Relaxed surfaces of AcCo2Ge2 (I4/mmm)

Miller indices refer to the conventional cell with roughly a = 4.2 Å, c = 10.5 Å. A slab's termination, or an adsorbate's site, needn't be the most stable one. Unless it was free, the lattice is the bulk crystal's, which may come from another functional.

A (001) slab with C added as an adsorbate (4 Ac, 1 C, 8 Co and 8 Ge atoms, net moment 2.2 μB), relaxed in RPBE with the first 13 atoms held:
21
Lattice="5.8767 0 0 0 6.0401 0 0 0 26.4949" pbc="T T F"
Ac 2.938 3.02 7.041
Ge 2.938 0 8.128
Ge 0 3.02 8.166
Co 1.467 1.495 9.328
Co 4.41 1.495 9.328
Co 1.467 4.545 9.328
Co 4.41 4.545 9.328
Ge 0 0 10.444
Ge 2.938 3.02 10.454
Ac 2.938 0 11.997
Ac 0 3.02 11.998
Ge 0 0 13.54
Ge 2.938 3.02 13.55
Co 1.534 1.319 14.745
Co 4.379 1.47 14.661
Co 4.379 4.57 14.661
Co 1.534 4.721 14.745
C 1.45 3.02 15.044
Ge 3.084 0 16.025
Ge 5.469 3.02 16.096
Ac 0.131 0 17.051

A (001) slab (4 Ac, 8 Co and 8 Ge atoms), relaxed in RPBE with the first 13 atoms held:
20
Lattice="5.8767 0 0 0 6.0401 0 0 0 26.4949" pbc="T T F"
Ac 2.938 3.02 7.041
Ge 2.938 0 8.128
Ge 0 3.02 8.166
Co 1.467 1.495 9.328
Co 4.41 1.495 9.328
Co 1.467 4.545 9.328
Co 4.41 4.545 9.328
Ge 0 0 10.444
Ge 2.938 3.02 10.454
Ac 2.938 0 11.997
Ac 0 3.02 11.998
Ge 0 0 13.54
Ge 2.938 3.02 13.55
Co 1.479 1.518 14.66
Co 4.402 1.52 14.658
Co 1.479 4.522 14.66
Co 4.402 4.52 14.658
Ge 2.944 0 15.836
Ge 0.001 3.02 15.843
Ac 0.008 0 16.949

A (001) slab with CH3 added as an adsorbate (4 Ac, 1 C, 8 Co, 8 Ge and 3 H atoms), relaxed in RPBE with the first 13 atoms held:
24
Lattice="5.8767 0 0 0 6.0401 0 0 0 26.4949" pbc="T T F"
Ac 2.938 3.02 7.041
Ge 2.938 0 8.128
Ge 0 3.02 8.166
Co 1.467 1.495 9.328
Co 4.41 1.495 9.328
Co 1.467 4.545 9.328
Co 4.41 4.545 9.328
Ge 0 0 10.444
Ge 2.938 3.02 10.454
Ac 2.938 0 11.997
Ac 0 3.02 11.998
Ge 0 0 13.54
Ge 2.938 3.02 13.55
Co 1.463 1.524 14.678
Co 4.414 1.525 14.681
Co 1.462 4.514 14.684
Co 4.415 4.513 14.687
Ge 2.937 6.037 15.823
Ge 0.002 3.028 15.85
Ac 5.875 0.049 16.954
C 0.021 2.873 18.06
H 0.933 2.364 18.424
H 4.984 2.382 18.446
H 0.039 3.847 18.586

A (001) slab with CH3 added as an adsorbate (4 Ac, 1 C, 8 Co, 8 Ge and 3 H atoms), relaxed in RPBE with the first 13 atoms held:
24
Lattice="5.8767 0 0 0 6.0401 0 0 0 26.4949" pbc="T T F"
Ac 2.938 3.02 7.041
Ge 2.938 0 8.128
Ge 0 3.02 8.166
Co 1.467 1.495 9.328
Co 4.41 1.495 9.328
Co 1.467 4.545 9.328
Co 4.41 4.545 9.328
Ge 0 0 10.444
Ge 2.938 3.02 10.454
Ac 2.938 0 11.997
Ac 0 3.02 11.998
Ge 0 0 13.54
Ge 2.938 3.02 13.55
Co 1.475 1.527 14.644
Co 4.402 1.528 14.643
Co 1.475 4.514 14.644
Co 4.402 4.513 14.643
Ge 2.94 0 15.76
Ge 0.001 3.02 15.795
Ac 0.003 6.035 17.25
C 0.122 6.028 19.84
H 0.777 5.221 20.231
H 0.526 0.934 20.251
H 5.011 5.885 20.322
